Relaxed crystal structures

TiSb (P63/mmc), relaxed in LDA:
{"group": "P6_3/mmc", "cell": {"a": 3.948, "c": 6.144}, "sites": [["Ti", "2a", 0, 0, 0], ["Sb", "2c", "1/3", "2/3", 0.25]]}

Co3AuSb12 (R-3), relaxed in r2SCAN+rVV10:
{"group": "R-3", "cell": {"a": 13.061, "c": 7.923}, "sites": [["Co", "9d", 0.5, 0, 0.5], ["Au", "3b", 0, 0, 0.5], ["Sb", "18f", 0.0074, 0.1833, 0.3225], ["Sb", "18f", 0.0574, 0.7835, 0.1152]]}

Co3AuSb12 (R-3), relaxed in LDA:
{"group": "R-3", "cell": {"a": 12.903, "c": 7.808}, "sites": [["Co", "9d", 0.5, 0, 0.5], ["Au", "3b", 0, 0, 0.5], ["Sb", "18f", 0.0063, 0.1831, 0.323], ["Sb", "18f", 0.056, 0.7835, 0.1131]]}
